Relaxed structures from a DFT study of O on As's site next to interstitial H in AlAs (F-43m)

They can include metastable forms, forms that only their symmetry keeps from distorting, and reference structures, such as a clean host or a free molecule. Many lattices were held, and may come from another functional. Learned potentials proposed many of the starting structures, and made any amorphous part.

A supercell with the defect (32 Al, 31 As, 1 H and 1 O atoms), relaxed in HSE06:
65
Lattice="0 0 11.3573 0 11.3574 0 -11.3574 0 0" pbc="T T T"
Al -11.029 5.673 0.005
Al -2.805 8.458 0.03
Al -2.827 2.974 0.359
H -11.254 4.495 1.184
As -10.066 1.541 1.406
As -7.124 4.262 1.416
As -4.207 6.994 1.435
As -9.827 7.21 1.432
As -7.083 9.981 1.441
As -1.437 9.95 1.419
As -4.303 1.399 1.476
O -2.026 3.898 1.781
Al -0.328 3.199 2.479
Al -2.827 5.32 2.704
Al -8.612 0.054 2.815
Al -5.649 8.484 2.839
Al -0.03 8.502 2.818
Al -2.842 0.005 2.878
Al -5.752 2.812 2.866
Al -8.52 5.694 2.855
As -10.066 4.273 4.137
As -1.464 6.958 4.118
As -1.399 1.527 4.15
As -9.985 9.943 4.241
As -7.168 1.403 4.276
As -4.303 4.202 4.279
As -7.085 7.101 4.276
As -4.258 9.917 4.275
Al -0.038 0.052 5.626
Al -8.612 2.863 5.625
Al -0.018 5.681 5.646
Al -2.823 8.453 5.637
Al -2.842 2.8 5.672
Al -5.653 5.686 5.688
Al -8.531 8.542 5.656
Al -5.695 11.352 5.684
As -9.986 1.438 7.092
As -4.257 1.403 7.118
As -7.083 4.238 7.055
As -1.437 4.26 7.084
As -9.955 7.113 7.062
As -4.216 7.074 7.127
As -7.109 9.936 7.099
As -1.427 9.946 7.089
Al -8.466 5.713 8.436
Al -8.531 0.023 8.493
Al -0.031 2.86 8.533
Al -5.645 8.532 8.503
Al -0.002 8.502 8.534
Al -2.822 0.041 8.582
Al -5.648 2.839 8.551
Al -2.805 5.648 8.577
As -9.827 4.246 9.826
As -7.084 1.402 9.934
As -7.087 7.127 9.909
As -9.955 9.974 9.923
As -4.206 4.243 10.042
As -1.338 7.003 10.032
As -4.215 9.908 9.961
As -1.463 1.56 10.078
Al -8.519 2.823 11.341
Al -5.7 5.687 11.348
Al -8.465 8.6 11.323
Al -5.652 11.348 11.349
Al -0.018 0.032 11.355

A supercell with the defect (32 Al, 31 As, 1 H and 1 O atoms), relaxed in PBEsol:
65
Lattice="0 0 11.3573 0 11.3574 0 -11.3574 0 0" pbc="T T T"
Al -11.025 5.671 0.007
Al -2.805 8.456 0.031
Al -2.827 2.979 0.354
H -11.208 4.475 1.204
As -10.069 1.539 1.413
As -7.126 4.264 1.414
As -4.208 6.996 1.437
As -9.825 7.213 1.44
As -7.082 9.982 1.443
As -1.44 9.954 1.417
As -4.303 1.401 1.475
O -2.021 3.908 1.77
Al -0.325 3.205 2.472
Al -2.827 5.324 2.7
Al -8.615 0.052 2.815
Al -5.649 8.484 2.839
Al -0.036 8.503 2.819
Al -2.841 0.009 2.88
Al -5.755 2.813 2.865
Al -8.52 5.689 2.861
As -1.391 1.535 4.143
As -10.069 4.266 4.139
As -1.469 6.955 4.114
As -9.989 9.941 4.241
As -7.17 1.4 4.278
As -4.303 4.203 4.278
As -7.085 7.101 4.278
As -4.257 9.918 4.276
Al -0.041 0.054 5.624
Al -8.615 2.864 5.626
Al -0.019 5.681 5.645
Al -2.821 8.453 5.636
Al -2.841 2.798 5.67
Al -5.65 5.689 5.69
Al -8.533 8.542 5.656
Al -5.695 11.352 5.683
As -9.989 1.438 7.094
As -4.257 1.402 7.118
As -7.082 4.236 7.053
As -1.44 4.261 7.082
As -9.959 7.113 7.061
As -4.211 7.075 7.129
As -7.111 9.936 7.099
As -1.428 9.947 7.089
Al -8.467 5.714 8.432
Al -8.533 0.023 8.493
Al -0.037 2.859 8.532
Al -5.645 8.534 8.502
Al -0.005 8.499 8.536
Al -2.821 0.042 8.583
Al -5.649 2.839 8.551
Al -2.805 5.648 8.579
As -9.825 4.238 9.823
As -7.085 1.4 9.934
As -7.093 7.129 9.906
As -9.959 9.975 9.922
As -4.208 4.241 10.04
As -1.335 6.998 10.038
As -4.211 9.906 9.96
As -1.469 1.565 10.081
Al -8.521 2.816 11.346
Al -5.704 5.69 11.345
Al -8.467 8.603 11.322
Al -5.65 11.346 11.346
Al -0.019 0.033 11.355

A supercell with the defect (32 Al, 31 As, 1 H and 1 O atoms), relaxed in RPBE:
65
Lattice="0 0 11.3573 0 11.3574 0 -11.3574 0 0" pbc="T T T"
Al -11.024 5.659 0.019
Al -2.804 8.456 0.029
Al -2.834 2.978 0.343
H -11.195 4.469 1.208
As -10.063 1.536 1.415
As -7.126 4.265 1.413
As -4.212 7.002 1.435
As -9.828 7.211 1.443
As -7.084 9.981 1.443
As -1.44 9.955 1.416
As -4.306 1.4 1.473
O -2.02 3.922 1.755
Al -0.314 3.212 2.467
Al -2.833 5.335 2.7
Al -8.614 0.051 2.816
Al -5.649 8.488 2.839
Al -0.039 8.505 2.82
Al -2.839 0.012 2.88
Al -5.756 2.814 2.864
Al -8.518 5.691 2.864
As -1.386 1.538 4.14
As -10.063 4.263 4.142
As -1.47 6.957 4.114
As -9.991 9.941 4.242
As -7.169 1.4 4.278
As -4.305 4.205 4.278
As -7.084 7.104 4.28
As -4.253 9.919 4.277
Al -0.045 0.053 5.625
Al -8.614 2.862 5.628
Al -0.018 5.681 5.644
Al -2.819 8.452 5.636
Al -2.839 2.799 5.666
Al -5.652 5.69 5.692
Al -8.534 8.543 5.657
Al -5.693 11.352 5.683
As -9.991 1.435 7.095
As -4.253 1.401 7.116
As -7.084 4.235 7.054
As -1.44 4.262 7.08
As -9.96 7.113 7.062
As -4.211 7.076 7.13
As -7.11 9.936 7.099
As -1.429 9.943 7.092
Al -8.47 5.713 8.434
Al -8.535 0.021 8.493
Al -5.649 2.838 8.547
Al -0.039 2.858 8.531
Al -5.646 8.533 8.502
Al -0.008 8.494 8.541
Al -2.819 0.041 8.583
Al -2.804 5.649 8.579
As -9.828 4.235 9.824
As -7.084 1.398 9.931
As -7.094 7.129 9.907
As -9.96 9.973 9.923
As -4.212 4.243 10.033
As -1.332 6.988 10.047
As -4.211 9.905 9.96
As -1.47 1.563 10.079
Al -8.517 2.814 11.344
Al -5.704 5.691 11.345
Al -8.47 8.601 11.323
Al -5.652 11.344 11.345
Al -0.018 0.035 11.355

A supercell with the defect (32 Al, 31 As, 1 H and 1 O atoms), relaxed in r2SCAN:
65
Lattice="0 0 11.3573 0 11.3574 0 -11.3574 0 0" pbc="T T T"
Al -11.035 5.671 0.008
Al -2.804 8.461 0.028
Al -2.831 2.976 0.353
H -11.248 4.489 1.192
As -10.063 1.537 1.408
As -7.12 4.261 1.417
As -4.207 6.998 1.431
As -9.83 7.203 1.433
As -1.432 9.947 1.42
As -7.086 9.977 1.44
As -4.304 1.4 1.473
O -2.034 3.905 1.774
Al -0.327 3.207 2.471
Al -2.832 5.326 2.703
Al -8.611 0.052 2.817
Al -5.649 8.485 2.838
Al -0.028 8.5 2.821
Al -2.84 0.006 2.873
Al -5.749 2.811 2.867
Al -8.519 5.69 2.855
As -1.403 1.53 4.148
As -10.063 4.27 4.141
As -1.463 6.958 4.12
As -9.984 9.942 4.243
As -7.166 1.402 4.276
As -4.304 4.205 4.278
As -7.087 7.101 4.274
As -4.256 9.92 4.271
Al -0.04 0.053 5.625
Al -8.611 2.861 5.626
Al -0.016 5.679 5.647
Al -2.825 8.456 5.637
Al -2.84 2.805 5.672
Al -5.657 5.686 5.687
Al -8.529 8.542 5.658
Al -5.691 11.353 5.682
As -9.984 1.435 7.093
As -4.256 1.407 7.115
As -7.086 4.238 7.058
As -1.432 4.259 7.088
As -9.953 7.111 7.063
As -4.217 7.074 7.125
As -7.103 9.937 7.099
As -1.426 9.944 7.092
Al -8.469 5.711 8.44
Al -8.529 0.02 8.494
Al -0.028 2.857 8.535
Al -11.355 8.501 8.534
Al -5.645 8.53 8.505
Al -2.825 0.041 8.58
Al -5.649 2.84 8.551
Al -2.805 5.65 8.574
As -9.83 4.246 9.832
As -7.087 1.405 9.934
As -7.089 7.126 9.91
As -9.953 9.972 9.925
As -4.207 4.247 10.038
As -1.339 7.003 10.033
As -4.217 9.91 9.961
As -1.463 1.558 10.078
Al -8.519 2.823 11.345
Al -5.7 5.688 11.348
Al -8.469 8.595 11.324
Al -5.657 11.348 11.349
Al -0.016 0.031 11.356
